Relaxed structures from a DFT study of interstitial H at the As core of the 90° Shockley partial in GaAs (F-43m)

They can include metastable forms and reference structures, such as a clean host or a free molecule. Learned potentials proposed many of the starting structures, and made any amorphous part.

The defect in the dipole's cell (As288Ga288H, charge -1), relaxed in r2SCAN:
577
Lattice="19.6274 -19.6999 0.0151 21.968 19.6999 -0.0305 0 0 16.0337" pbc="T T T"
As 20.444 -16.832 0.027
Ga 22.732 -16.004 0.022
As 15.7 -13.53 0.02
As 22.627 -13.548 0.014
Ga 18.019 -12.707 0.022
As 10.983 -10.257 0.03
As 17.975 -10.247 0.013
Ga 20.294 -9.434 0.008
As 20.318 -6.976 0.004
Ga 29.463 -6.257 0.001
Ga 8.595 -6.118 0.024
Ga 15.702 -6.137 0.002
As 8.505 -3.662 0.026
As 36.181 -3.724 0.038
Ga 3.814 -2.87 0.025
Ga 18.184 -2.866 -0.004
As 18.525 -0.422 -0.005
As 38.179 -0.431 0.013
Ga 1.131 0.409 0.038
As 21.135 2.872 -0.011
Ga 37.819 3.707 -0.014
Ga 16.642 3.759 -0.005
As 30.6 6.109 0.019
As 16.711 6.194 0
As 23.581 6.159 -0.008
Ga 19.002 7.003 -0.007
Ga 25.912 6.971 -0.007
Ga 32.946 6.953 -0.019
As 25.946 9.433 -0.002
As 19.019 9.45 -0.001
Ga 14.427 10.228 0.016
Ga 21.318 10.27 -0.007
Ga 28.271 10.257 0.01
As 21.278 12.722 -0.004
As 28.247 12.721 0.001
Ga 16.66 13.53 0.008
Ga 23.581 13.542 -0.006
As 23.478 15.996 -0.009
Ga 18.823 16.811 0.004
Ga 31.73 -3.005 0.107
As 3.469 -0.419 0.09
Ga 35.821 0.302 0.102
Ga 7.918 0.395 0.064
As 14.391 12.665 0.052
Ga 13.886 0.623 0.269
As 32.22 -0.694 0.446
Ga 11.646 0.612 1.307
Ga 12.176 -6.051 1.949
As 12.239 -3.57 1.857
As 28.622 -0.545 1.932
Ga 24.313 0.415 1.924
As 10.974 2.933 1.898
Ga 8.711 7.013 1.944
As 17.003 -16.827 2.037
Ga 19.301 -15.993 2.034
As 19.182 -13.537 2.024
As 26.053 -13.509 1.99
Ga 14.531 -12.702 2.032
Ga 21.484 -12.721 2.017
As 21.437 -10.267 2.011
As 28.311 -10.258 1.982
As 14.484 -10.233 2.018
Ga 30.621 -9.497 1.993
Ga 9.815 -9.393 2.035
Ga 16.821 -9.418 2.021
Ga 23.737 -9.445 2.006
As 30.61 -7.074 1.992
As 16.842 -6.954 2.022
As 23.748 -6.997 2.002
As 9.828 -6.901 2.023
Ga 26.05 -6.202 1.992
Ga 19.178 -6.147 2.011
As 26.113 -3.754 1.988
As 5.028 -3.673 2.038
As 19.297 -3.688 2.013
Ga 28.411 -2.993 1.98
Ga 21.634 -2.858 1.995
Ga 14.68 -2.808 1.979
Ga 35.081 -2.811 2.048
As 21.956 -0.41 1.979
Ga 17.494 0.415 2.025
Ga 39.313 0.41 2.004
As 4.249 2.868 2.011
As 17.714 2.872 1.998
As 24.625 2.864 1.978
Ga 20.015 3.704 1.996
Ga 26.995 3.66 1.984
Ga 6.501 3.751 1.967
Ga 13.215 3.825 1.967
Ga 34.734 3.773 2.03
As 27.086 6.131 1.993
As 34.139 6.14 2.013
As 13.274 6.243 1.996
As 20.126 6.16 1.997
Ga 29.432 6.936 2.034
Ga 15.575 6.998 2.003
Ga 22.435 6.989 1.996
As 15.579 9.433 2.014
As 22.47 9.447 2
As 29.462 9.425 2.015
Ga 17.866 10.263 2.002
Ga 24.785 10.271 2.001
As 17.823 12.71 2.003
As 24.76 12.731 2.002
Ga 20.112 13.532 2.001
Ga 27.078 13.567 2.007
As 20.007 15.979 1.995
Ga 22.287 16.812 1.994
As 21.998 19.271 2
Ga 32.883 -6.225 2.085
As 32.847 -3.798 2.133
Ga 7.347 -2.794 2.073
As 15.206 -0.399 2.058
As 34.632 -0.412 2.088
Ga 4.664 0.42 2.079
As 31.276 2.605 2.082
H 32.815 2.667 2.069
As 7.045 -0.34 2.211
Ga 30.904 0.165 2.252
As 11.756 -0.362 3.634
Ga 11.19 -2.75 3.917
Ga 27.606 0.373 3.923
Ga 35.999 0.353 3.897
Ga 9.864 3.803 3.928
As 9.854 6.234 3.94
As 20.453 -16.828 4.04
Ga 22.742 -16 4.034
As 15.715 -13.526 4.037
As 22.628 -13.548 4.022
Ga 18.03 -12.704 4.029
Ga 24.918 -12.725 4.01
As 10.982 -10.263 4.033
As 24.868 -10.28 4.007
As 17.983 -10.248 4.022
Ga 27.164 -9.481 3.992
Ga 13.307 -9.385 4.018
Ga 20.3 -9.436 4.016
As 27.155 -7.051 3.995
As 20.323 -6.981 4.012
As 13.321 -6.897 3.989
Ga 29.464 -6.332 3.992
Ga 22.634 -6.156 4.005
Ga 15.678 -6.106 4.025
Ga 8.671 -6.003 4.034
As 29.456 -3.923 3.971
As 22.74 -3.702 4
As 36.237 -3.73 4.011
As 15.771 -3.641 4.031
As 8.7 -3.497 4.039
Ga 3.788 -2.881 4.032
Ga 25.053 -2.888 3.993
Ga 18.152 -2.847 4.015
As 3.465 -0.424 4.033
As 25.305 -0.434 3.978
Ga 1.149 0.415 4.022
Ga 14.053 0.398 4.045
Ga 20.854 0.423 4.014
As 28.102 2.809 4.027
As 14.286 2.872 3.953
As 21.146 2.874 3.996
As 7.581 2.996 3.996
Ga 16.579 3.69 3.996
Ga 23.478 3.703 3.987
Ga 37.839 3.716 4.034
As 16.682 6.145 4.003
As 23.593 6.164 3.995
Ga 32.945 6.944 4.047
Ga 12.143 7.025 3.998
Ga 18.979 6.973 4
Ga 25.924 6.986 3.996
As 19.007 9.426 4.001
As 12.135 9.45 4
As 25.968 9.456 4
Ga 14.438 10.226 4.02
Ga 21.306 10.256 4.004
Ga 28.298 10.299 4.01
As 14.419 12.656 4.043
As 21.27 12.709 4.006
As 28.306 12.783 4.005
Ga 16.686 13.526 4.013
Ga 23.571 13.532 4.005
As 23.46 15.985 4.003
Ga 18.877 16.81 4.014
As 18.509 -0.403 4.071
As 38.315 -0.432 4.051
As 35.536 2.826 4.096
As 30.602 6.077 4.059
Ga 31.684 -3.052 4.159
Ga 30.513 3.586 4.187
Ga 8.079 0.608 4.297
As 31.184 -0.653 4.643
Ga 10.316 0.601 5.332
As 28.885 -0.628 5.738
As 34.888 -0.443 5.923
As 10.947 2.924 5.908
As 19.183 -13.534 6.039
As 26.053 -13.505 6.028
Ga 14.529 -12.694 6.035
Ga 21.488 -12.718 6.03
As 21.44 -10.263 6.023
As 28.315 -10.258 5.996
As 14.49 -10.228 6.017
Ga 30.616 -9.474 6.019
Ga 9.815 -9.392 6.037
Ga 16.822 -9.419 6.023
Ga 23.741 -9.441 6.009
As 16.851 -6.961 6.015
As 23.756 -6.993 6.008
As 30.611 -7.046 6.019
As 9.826 -6.902 6.035
Ga 19.183 -6.151 6.014
Ga 26.062 -6.202 6
Ga 12.172 -6.051 6.014
As 26.128 -3.757 5.996
As 5.003 -3.702 6.028
As 19.302 -3.696 6.008
As 12.225 -3.564 6.009
Ga 28.431 -3.024 5.956
Ga 21.634 -2.866 6.005
Ga 35.101 -2.913 6.008
Ga 7.308 -2.814 6.024
As 21.953 -0.418 6.013
Ga 24.264 0.433 5.993
Ga 39.39 0.425 6.04
As 4.244 2.874 6.029
As 17.692 2.869 6.006
As 24.597 2.879 6.004
Ga 13.236 3.718 5.967
Ga 20.007 3.694 5.998
Ga 26.949 3.696 6.001
Ga 6.507 3.754 6.026
As 13.262 6.166 5.984
As 20.119 6.154 6.003
As 27.075 6.157 6.006
As 34.17 6.168 6.036
Ga 8.717 7.004 5.962
Ga 15.556 6.973 6.006
Ga 22.432 6.979 6
Ga 29.423 6.966 6.037
As 15.574 9.415 6.02
As 22.466 9.436 6.006
As 29.456 9.445 6.019
Ga 17.866 10.241 6.006
Ga 24.781 10.257 6.006
As 17.835 12.686 6.006
As 24.751 12.715 6.007
Ga 20.121 13.527 6.017
Ga 27.065 13.545 6.004
As 20.024 15.978 6.02
Ga 22.305 16.818 6.019
As 22.079 19.284 6.039
As 17.017 -16.824 6.076
Ga 19.313 -15.989 6.055
Ga 32.908 -6.268 6.065
As 32.881 -3.838 6.113
Ga 14.634 -2.778 6.058
As 6.762 -0.403 6.104
Ga 4.483 0.411 6.074
Ga 17.315 0.424 6.068
As 31.937 2.805 6.119
Ga 34.261 3.713 6.051
As 14.924 -0.329 6.197
Ga 32.618 0.408 6.326
As 10.205 -0.388 7.64
Ga 27.869 0.404 7.844
Ga 10.814 -2.775 7.918
As 25.474 -0.423 7.919
Ga 35.935 0.372 7.936
Ga 9.88 3.771 7.927
Ga 22.744 -15.995 8.048
As 15.691 -13.53 8.045
As 22.638 -13.538 8.034
Ga 18.013 -12.709 8.041
Ga 24.918 -12.677 8.021
As 10.98 -10.247 8.046
As 17.973 -10.248 8.032
As 24.885 -10.235 8.015
Ga 13.314 -9.413 8.024
Ga 20.293 -9.433 8.026
Ga 27.189 -9.436 7.999
As 20.321 -6.975 8.022
As 27.204 -6.99 8.005
As 13.352 -6.941 7.996
Ga 22.638 -6.153 8.013
Ga 29.51 -6.2 8.016
Ga 8.593 -6.116 8.041
Ga 15.699 -6.137 8.021
As 36.226 -3.778 8.01
As 8.505 -3.66 8.043
As 15.822 -3.682 8.013
As 22.753 -3.694 8.008
As 29.565 -3.746 7.999
Ga 18.179 -2.865 8.016
Ga 25.074 -2.866 7.991
As 18.519 -0.421 8.015
As 38.248 -0.432 8.015
Ga 20.835 0.426 7.999
As 28.183 2.847 7.959
As 35.455 2.822 8.037
As 7.639 2.876 8.006
As 21.129 2.876 8.009
As 14.361 3.002 8.004
Ga 23.459 3.709 8.006
Ga 37.767 3.71 8.033
Ga 16.639 3.76 8.01
As 30.604 6.1 8.032
As 9.848 6.204 7.96
As 16.71 6.194 8.012
As 23.579 6.164 8.01
Ga 12.144 6.984 7.986
Ga 19.002 7.004 8.01
Ga 25.91 6.975 8.013
Ga 32.937 6.965 8.031
As 12.137 9.413 7.993
As 19.019 9.45 8.017
As 25.945 9.436 8.016
Ga 14.433 10.214 8.027
Ga 21.319 10.266 8.014
Ga 28.271 10.26 8.025
As 21.282 12.718 8.021
As 28.246 12.723 8.016
Ga 16.688 13.482 8.008
Ga 23.585 13.539 8.018
As 23.484 15.992 8.023
Ga 18.853 16.8 8.018
As 20.46 -16.826 8.063
Ga 3.82 -2.872 8.053
As 3.495 -0.419 8.133
Ga 1.171 0.417 8.101
Ga 7.917 0.396 8.084
Ga 30.596 3.609 8.068
As 14.406 12.649 8.06
Ga 31.881 -3.016 8.172
Ga 13.885 0.622 8.285
As 32.445 -0.624 8.638
Ga 11.646 0.611 9.323
As 34.692 -0.601 9.804
As 12.238 -3.567 9.874
As 28.754 -0.474 9.907
Ga 24.314 0.422 9.936
As 10.975 2.932 9.914
As 19.179 -13.534 10.042
As 26.056 -13.507 10.009
Ga 14.474 -12.744 10.045
Ga 21.485 -12.716 10.034
As 14.468 -10.261 10.034
As 21.443 -10.261 10.027
As 28.31 -10.26 9.999
Ga 30.619 -9.508 10.007
Ga 16.803 -9.432 10.037
Ga 23.745 -9.434 10.022
As 30.605 -7.084 10.007
As 16.836 -6.964 10.038
As 23.766 -6.982 10.015
As 9.827 -6.895 10.04
Ga 19.173 -6.151 10.027
Ga 26.072 -6.175 10.005
Ga 12.176 -6.048 9.966
As 19.295 -3.691 10.029
As 26.158 -3.719 9.994
Ga 35.101 -3.019 10.03
Ga 21.631 -2.858 10.007
Ga 28.465 -2.934 9.994
Ga 14.678 -2.806 9.997
As 21.957 -0.409 9.994
Ga 17.49 0.417 10.044
Ga 39.275 0.422 10.041
As 4.259 2.868 10.034
As 17.709 2.875 10.016
As 24.631 2.87 9.991
Ga 34.153 3.565 10.029
Ga 20.009 3.708 10.015
Ga 27.01 3.658 9.996
Ga 6.508 3.753 9.986
Ga 13.216 3.823 9.983
As 27.088 6.132 10.007
As 34.104 6.072 10.02
As 13.275 6.24 10.012
As 20.123 6.164 10.016
Ga 29.433 6.945 10.04
Ga 8.712 7.01 9.96
Ga 15.577 6.992 10.019
Ga 22.433 6.991 10.016
As 15.581 9.425 10.03
As 22.47 9.447 10.021
As 29.462 9.432 10.026
Ga 17.867 10.257 10.024
Ga 24.785 10.27 10.021
As 17.823 12.703 10.031
As 24.762 12.729 10.025
Ga 20.111 13.529 10.024
Ga 27.08 13.565 10.027
As 20 15.98 10.027
Ga 22.282 16.814 10.021
As 21.969 19.272 10.036
As 16.99 -16.82 10.057
Ga 19.295 -15.988 10.056
Ga 9.814 -9.384 10.052
Ga 32.892 -6.304 10.105
As 5.032 -3.675 10.062
Ga 7.351 -2.795 10.094
As 15.205 -0.398 10.076
Ga 4.679 0.42 10.114
As 31.703 2.76 10.114
As 32.853 -3.879 10.2
As 7.056 -0.341 10.237
Ga 31.022 0.366 10.343
As 11.756 -0.361 11.652
Ga 11.191 -2.749 11.935
Ga 27.649 0.379 11.901
Ga 9.867 3.8 11.945
Ga 22.746 -15.999 12.05
As 15.682 -13.545 12.043
As 22.627 -13.548 12.038
Ga 18.005 -12.72 12.042
Ga 24.917 -12.725 12.027
As 10.981 -10.259 12.047
As 17.972 -10.261 12.036
As 24.867 -10.279 12.022
Ga 27.162 -9.481 12.008
Ga 13.305 -9.386 12.028
Ga 20.291 -9.442 12.03
As 20.322 -6.985 12.024
As 27.153 -7.05 12.009
As 13.322 -6.898 12.005
Ga 29.463 -6.337 12.009
Ga 22.634 -6.156 12.016
Ga 15.677 -6.107 12.04
As 29.449 -3.925 11.984
As 22.745 -3.701 12.006
As 15.771 -3.641 12.047
Ga 25.059 -2.88 11.992
Ga 18.152 -2.846 12.03
As 25.337 -0.427 11.972
As 38.069 -0.43 11.982
Ga 1.127 0.412 12.048
Ga 20.856 0.423 12.029
Ga 35.672 0.394 12.002
As 28.144 2.814 12.021
As 14.286 2.873 11.972
As 21.144 2.875 12.01
As 35.412 2.851 12.028
As 7.586 2.994 12.014
Ga 16.578 3.691 12.015
Ga 23.476 3.702 11.997
Ga 37.752 3.694 12.015
As 16.681 6.146 12.023
As 9.853 6.23 11.956
As 23.594 6.163 12.011
Ga 32.937 6.949 12.021
Ga 12.142 7.018 12.013
Ga 18.977 6.976 12.021
Ga 25.926 6.984 12.01
As 12.131 9.441 12.015
As 19.004 9.43 12.028
As 25.97 9.454 12.017
Ga 14.439 10.201 12.042
Ga 21.304 10.257 12.025
Ga 28.3 10.299 12.024
As 21.266 12.711 12.029
As 28.308 12.782 12.023
Ga 16.674 13.508 12.043
Ga 23.568 13.532 12.025
As 23.456 15.985 12.025
Ga 18.831 16.816 12.024
As 20.457 -16.829 12.051
Ga 8.673 -6.004 12.052
As 36.204 -3.741 12.077
As 8.704 -3.498 12.059
Ga 3.785 -2.881 12.052
As 3.45 -0.426 12.054
As 18.51 -0.403 12.087
Ga 14.053 0.399 12.063
Ga 30.563 3.617 12.101
As 30.593 6.102 12.068
As 14.416 12.624 12.076
Ga 31.668 -3.053 12.192
Ga 8.088 0.607 12.319
As 31.136 -0.646 12.61
Ga 10.321 0.602 13.354
As 28.86 -0.649 13.749
As 10.95 2.925 13.927
As 16.991 -16.831 14.036
Ga 19.296 -16 14.049
As 19.17 -13.544 14.048
As 26.05 -13.51 14.044
Ga 14.522 -12.699 14.047
Ga 21.477 -12.726 14.043
As 21.431 -10.271 14.036
As 28.308 -10.268 14.011
As 14.488 -10.233 14.029
Ga 30.61 -9.487 14.033
Ga 16.82 -9.422 14.037
Ga 23.732 -9.449 14.024
As 30.593 -7.065 14.037
As 16.851 -6.963 14.028
As 23.745 -7 14.022
Ga 19.184 -6.152 14.028
Ga 26.049 -6.212 14.014
Ga 12.174 -6.051 14.029
As 26.101 -3.765 14.003
As 5.005 -3.705 14.044
As 19.305 -3.697 14.02
As 12.227 -3.565 14.027
Ga 28.403 -3.05 13.972
Ga 21.639 -2.867 14.014
Ga 7.309 -2.815 14.04
As 21.967 -0.419 14.021
Ga 24.284 0.426 13.994
Ga 39.226 0.403 14.013
As 4.245 2.871 14.043
As 17.692 2.869 14.024
As 24.599 2.874 14.007
Ga 13.237 3.72 13.987
Ga 20.009 3.693 14.014
Ga 26.95 3.688 13.985
Ga 6.507 3.751 14.042
As 13.261 6.168 14.004
As 20.121 6.153 14.021
As 27.076 6.152 14.02
As 34.164 6.159 14.023
Ga 8.714 6.997 13.976
Ga 15.556 6.972 14.029
Ga 22.433 6.977 14.016
Ga 29.419 6.974 14.048
As 15.572 9.412 14.048
As 22.468 9.435 14.023
As 29.456 9.449 14.037
Ga 17.859 10.251 14.032
Ga 24.783 10.255 14.022
As 17.819 12.701 14.045
As 24.752 12.712 14.023
Ga 20.104 13.539 14.03
Ga 27.066 13.542 14.021
As 19.995 15.994 14.032
Ga 22.28 16.824 14.027
As 21.968 19.283 14.018
Ga 9.818 -9.395 14.052
As 9.829 -6.905 14.054
Ga 32.887 -6.281 14.084
As 32.831 -3.862 14.143
Ga 35.031 -2.896 14.071
Ga 14.636 -2.778 14.074
As 6.763 -0.405 14.118
As 34.708 -0.437 14.054
Ga 4.484 0.409 14.085
Ga 17.317 0.424 14.085
As 31.893 2.833 14.104
Ga 34.224 3.7 14.053
As 14.926 -0.328 14.214
Ga 32.371 0.417 14.383
As 10.206 -0.389 15.659
Ga 10.815 -2.776 15.935
As 25.468 -0.432 15.936
Ga 27.868 0.379 15.861
Ga 9.879 3.773 15.945
Ga 24.907 -12.693 16.035
As 24.866 -10.255 16.031
Ga 27.168 -9.464 16.015
Ga 13.317 -9.414 16.035
As 27.164 -7.03 16.022
As 13.353 -6.942 16.012
Ga 22.634 -6.157 16.03
As 29.47 -3.833 16.01
As 15.826 -3.682 16.029
As 22.745 -3.697 16.023
Ga 25.064 -2.876 16.009
Ga 20.845 0.422 16.01
As 28.135 2.835 15.964
As 35.512 2.805 15.994
As 7.638 2.876 16.022
As 14.362 3.004 16.023
Ga 30.51 3.632 15.985
Ga 23.467 3.704 16.016
As 9.847 6.205 15.977
Ga 12.143 6.987 16.004
As 12.135 9.416 16.011
